Relaxed crystal structures

TiS2I2 (C2/m), relaxed in r2SCAN+rVV10:
{"group": "C2/m", "cell": {"a": 7.108, "b": 11.815, "c": 7.343, "beta": 110.62}, "sites": [["Ti", "4g", 0, 0.1328, 0], ["S", "4i", 0.116, 0, 0.2809], ["S", "4i", 0.2833, 0, 0.1065], ["I", "8j", 0.2564, 0.2991, 0.2394]]}

MoSI (F-43m), relaxed in r2SCAN+rVV10:
{"group": "F-43m", "cell": {"a": 10.385}, "sites": [["Mo", "16e", 0.0943, 0.0943, 0.0943], ["S", "16e", 0.8725, 0.8725, 0.8725], ["I", "16e", 0.3742, 0.3742, 0.3742]]}

CoSI (F-43m), relaxed in r2SCAN+rVV10:
{"group": "F-43m", "cell": {"a": 10.232}, "sites": [["Co", "16e", 0.1128, 0.1128, 0.1128], ["S", "16e", 0.8983, 0.8983, 0.8983], ["I", "16e", 0.3734, 0.3734, 0.3734]]}

WSI (F-43m), relaxed in r2SCAN+rVV10:
{"group": "F-43m", "cell": {"a": 10.359}, "sites": [["W", "16e", 0.094, 0.094, 0.094], ["S", "16e", 0.8708, 0.8708, 0.8708], ["I", "16e", 0.3739, 0.3739, 0.3739]]}

NbSI (F-43m), relaxed in r2SCAN+rVV10:
{"group": "F-43m", "cell": {"a": 10.712}, "sites": [["Nb", "16e", 0.0969, 0.0969, 0.0969], ["S", "16e", 0.8748, 0.8748, 0.8748], ["I", "16e", 0.3746, 0.3746, 0.3746]]}

TiRuS2I2 (Imm2), relaxed in r2SCAN+rVV10:
{"group": "Imm2", "cell": {"a": 7.553, "b": 7.589, "c": 10.011}, "sites": [["Ti", "4c", 0.1989, 0, 0.0825], ["Ru", "4d", 0, 0.2236, 0.8964], ["S", "4d", 0, 0.2284, 0.1303], ["S", "4c", 0.2138, 0, 0.8581], ["I", "4d", 0.5, 0.2415, 0.1205], ["I", "4c", 0.2626, 0, 0.3843]]}

TcSI (I-4m2), relaxed in r2SCAN+rVV10:
{"group": "I-4m2", "cell": {"a": 7.528, "c": 9.875}, "sites": [["Tc", "8i", 0.2136, 0, 0.0902], ["S", "8i", 0.2171, 0, 0.8609], ["I", "8i", 0.2632, 0, 0.383]]}

TiOsS2I2 (Imm2), relaxed in r2SCAN+rVV10:
{"group": "Imm2", "cell": {"a": 7.592, "b": 7.648, "c": 9.847}, "sites": [["Ti", "4c", 0.1948, 0, 0.081], ["Os", "4d", 0, 0.2239, 0.8984], ["S", "4d", 0, 0.2285, 0.1361], ["S", "4c", 0.2079, 0, 0.8523], ["I", "4d", 0.5, 0.2367, 0.1181], ["I", "4c", 0.2655, 0, 0.3888]]}

FeTiS2I2 (Imm2), relaxed in r2SCAN+rVV10:
{"group": "Imm2", "cell": {"a": 7.523, "b": 7.536, "c": 10.778}, "sites": [["Ti", "4c", 0.2136, 0, 0.0825], ["Fe", "4d", 0, 0.2021, 0.8891], ["S", "4d", 0, 0.2256, 0.1076], ["S", "4c", 0.2362, 0, 0.87], ["I", "4d", 0.5, 0.2527, 0.1072], ["I", "4c", 0.2554, 0, 0.3553]]}

MoSI (P-1), relaxed in r2SCAN+rVV10:
{"group": "P-1", "cell": {"a": 6.292, "b": 6.85, "c": 6.917, "alpha": 104.81, "beta": 99.84, "gamma": 89.42}, "sites": [["Mo", "2i", 0.1834, 0.9045, 0.0076], ["Mo", "2i", 0.1743, 0.3508, 0.0082], ["S", "2i", 0.1099, 0.189, 0.2617], ["S", "2i", 0.1385, 0.6876, 0.2329], ["I", "2i", 0.6214, 0.9403, 0.2463], ["I", "2i", 0.626, 0.436, 0.2359]]}

MoSI (C2/m), relaxed in r2SCAN+rVV10:
{"group": "C2/m", "cell": {"a": 16.312, "b": 11.536, "c": 6.352, "beta": 108.45}, "sites": [["Mo", "4i", 0.9547, 0, 0.2442], ["Mo", "8j", 0.0753, 0.1313, 0.134], ["S", "4i", 0.1103, 0, 0.4527], ["S", "8j", 0.9555, 0.2043, 0.2401], ["I", "4i", 0.7847, 0, -0.0632], ["I", "8j", 0.1601, 0.3293, 0.2895]]}
